Relaxed point defects in TlCuHfSe3 (Pnma)

Each is one defect in a periodic cell, named by the atoms that it adds and removes. Nearby atoms may have rearranged, and its site needn't be the most stable one. Unless it was free, the lattice is the bulk crystal's, which may come from another functional.

One Se vacancy (Cu12Hf12Se35Tl12), relaxed in r2SCAN+rVV10:
71
Lattice="0 0 -10.2401 0 -11.5388 -10.2401 -14.7186 0 -20.4801" pbc="T T T"
Hf -14.55 -10.555 -37.648
Se -13.388 -10.549 -35.178
Se -13.428 -8.632 -32.004
Se -13.39 -4.798 -32.02
Tl -11.426 -10.559 -30.497
Tl -11.364 -6.721 -30.43
Se -8.76 -8.705 -29.888
Cu -14.635 -8.636 -29.818
Cu -14.58 -4.794 -29.823
Cu -14.582 -0.949 -29.82
Hf -7.028 -10.581 -29.132
Se -12.864 -8.639 -28.161
Se -12.824 -4.797 -28.134
Se -12.825 -0.935 -28.128
Hf -14.539 -6.72 -27.402
Hf -14.531 -2.869 -27.42
Se -8.671 -6.806 -26.764
Cu -7.007 -9.466 -26.616
Tl -9.906 -9.588 -26.463
Tl -10.763 -4.908 -25.377
Tl -10.873 -1.002 -25.159
Se -13.368 -6.738 -24.936
Se -13.39 -2.873 -24.936
Cu -7.611 -10.627 -24.605
Cu -7.584 -6.675 -24.576
Se -6.149 -8.635 -24.352
Se -9.357 -10.56 -22.976
Se -9.37 -6.721 -22.925
Se -9.368 -2.873 -22.911
Hf -7.656 -8.627 -22.262
Hf -7.659 -4.812 -22.195
Se -13.407 -0.952 -21.79
Se -5.963 -10.551 -21.271
Se -6.086 -6.74 -21.137
Se -6.086 -2.867 -21.138
Tl -3.392 -8.617 -20.808
Tl -11.367 -2.865 -20.163
Se -8.762 -4.783 -19.68
Se -8.751 -0.886 -19.678
Se -1.396 -10.581 -19.247
Hf -7.194 -6.707 -18.64
Hf -7.158 -2.85 -18.637
Se -5.416 -8.61 -18.002
Se -5.402 -0.962 -17.997
Se -5.485 -4.791 -17.918
Se -8.651 -2.658 -16.537
Cu -7.271 -0.428 -16.418
Cu -7.248 -4.73 -16.222
Se -1.405 -8.638 -16.097
Se -1.386 -4.788 -16.096
Tl -3.987 -10.593 -15.64
Tl -3.991 -6.725 -15.639
Tl -3.976 -2.879 -15.63
Cu -7.59 -2.902 -14.33
Se -6.111 -0.978 -14.068
Se -6.07 -4.794 -14.011
Hf -0.222 -8.642 -13.626
Hf -0.221 -4.82 -13.624
Se -1.956 -10.559 -12.89
Se -1.951 -6.717 -12.894
Se -1.939 -2.88 -12.894
Hf -7.638 -0.956 -12
Cu -0.201 -10.569 -11.2
Cu -0.207 -6.701 -11.194
Cu -0.183 -2.881 -11.209
Tl -3.453 -4.791 -10.619
Tl -3.418 -0.98 -10.599
Se -1.393 -6.692 -8.997
Se -1.368 -2.876 -9.012
Se -1.398 -0.955 -5.864
Hf -0.247 -0.928 -3.392
